Relaxed structures: P4/nmm LaCuOSe(100) on Fm-3m GeTe(100)

1 cell of LaCuOSe(100) on 2 of GeTe(100), with [010] along [011]; the film is strained by +4.0% and −3.9% in the plane and +0.5% along its normal. The learned potential PET-MAD placed the film on the substrate, for up to three pairs of terminations. DFT then relaxed up to 6 Å on each side of the interface, with the rest of the substrate held and the rest of the film rigid, and the same atoms of each slab alone.

The interface (9 Cu, 16 Ge, 9 La, 9 O, 9 Se and 16 Te atoms), relaxed in r2SCAN+rVV10:
68
Lattice="4.2036 0 0 0 8.4071 0 0 0 53.76" pbc="T T F"
Te 0.001 4.084 6.855
Te 0.001 8.287 6.855
Ge 2.103 2.269 7.027
Ge 2.103 6.472 7.027
Ge 4.2 0.091 9.689
Ge 4.2 4.295 9.689
Te 2.103 2.001 9.809
Te 2.103 6.205 9.809
Te 0 0 12.831
Ge 2.102 2.102 12.831
Te 0 4.204 12.831
Ge 2.102 6.305 12.831
Ge 0 0 15.804
Te 2.102 2.102 15.804
Ge 0 4.204 15.804
Te 2.102 6.305 15.804
Te 0 0 18.776
Ge 2.102 2.102 18.776
Te 0 4.204 18.776
Ge 2.102 6.305 18.776
Ge 0 0 21.748
Te 2.102 2.102 21.748
Ge 0 4.204 21.748
Te 2.102 6.305 21.748
Te 0.001 0.009 24.716
Te 0 4.248 24.732
Ge 2.101 6.246 24.704
Ge 2.101 1.911 24.795
Ge 0.001 3.957 27.413
Te 2.102 2.126 27.562
Ge 4.203 8.313 27.962
Te 2.1 6.401 28.141
Se 4.201 0.635 30.481
O 2.096 3.699 30.614
La 4.197 4.694 30.609
Cu 2.1 7.756 30.675
La 2.095 2.312 32.453
O 4.197 3.456 32.542
Cu 4.196 7.684 32.532
Se 2.095 6.256 32.599
Se 4.195 0.669 34.562
O 2.095 3.461 34.566
La 4.197 4.635 34.586
Cu 2.091 7.704 34.603
La 2.095 2.265 36.599
O 4.196 3.431 36.598
Se 2.097 6.238 36.596
Cu 4.197 7.641 36.597
Se 4.196 0.651 38.63
O 2.095 3.457 38.629
La 4.197 4.624 38.628
Cu 2.094 7.655 38.629
La 2.095 2.265 40.662
O 4.196 3.431 40.662
Se 2.097 6.238 40.66
Cu 4.197 7.641 40.661
Cu 2.097 7.772 42.614
Se 4.198 0.734 42.657
O 2.098 3.444 42.727
La 4.197 4.618 42.654
Se 2.101 6.265 44.555
Cu 4.203 7.855 44.67
O 4.199 3.48 44.791
La 2.098 2.368 44.883
Cu 2.091 7.92 46.294
La 4.199 4.85 46.572
O 2.099 3.874 46.712
Se 4.194 0.457 46.903

The strained slab of P4/nmm LaCuOSe(100) alone (9 Cu, 9 La, 9 O and 9 Se atoms), relaxed in r2SCAN+rVV10:
36
Lattice="4.2036 0 0 0 8.4071 0 0 0 30.24" pbc="T T F"
Se 4.196 0.365 6.821
O 2.093 3.942 6.976
La 4.195 4.904 7.149
Cu 2.094 7.91 7.539
La 2.093 2.401 8.83
O 4.195 3.506 8.919
Cu 4.196 7.913 9.076
Se 2.093 6.216 9.214
O 2.093 3.442 11.001
Se 4.194 0.744 11.098
La 4.195 4.63 11.079
Cu 2.092 7.777 11.102
La 2.092 2.278 13.089
O 4.194 3.445 13.088
Se 2.094 6.252 13.086
Cu 4.194 7.654 13.087
Se 4.193 0.664 15.12
O 2.092 3.471 15.119
La 4.194 4.637 15.118
Cu 2.092 7.668 15.119
Se 2.094 6.252 17.15
La 2.092 2.278 17.152
O 4.194 3.445 17.152
Cu 4.194 7.654 17.151
Se 4.195 0.748 19.147
La 4.195 4.631 19.144
Cu 2.095 7.785 19.104
O 2.095 3.457 19.217
Se 2.099 6.279 21.045
Cu 4.2 7.868 21.16
O 4.197 3.493 21.281
La 2.095 2.381 21.373
Cu 2.089 7.934 22.784
La 4.197 4.863 23.063
O 2.096 3.888 23.202
Se 4.191 0.471 23.393
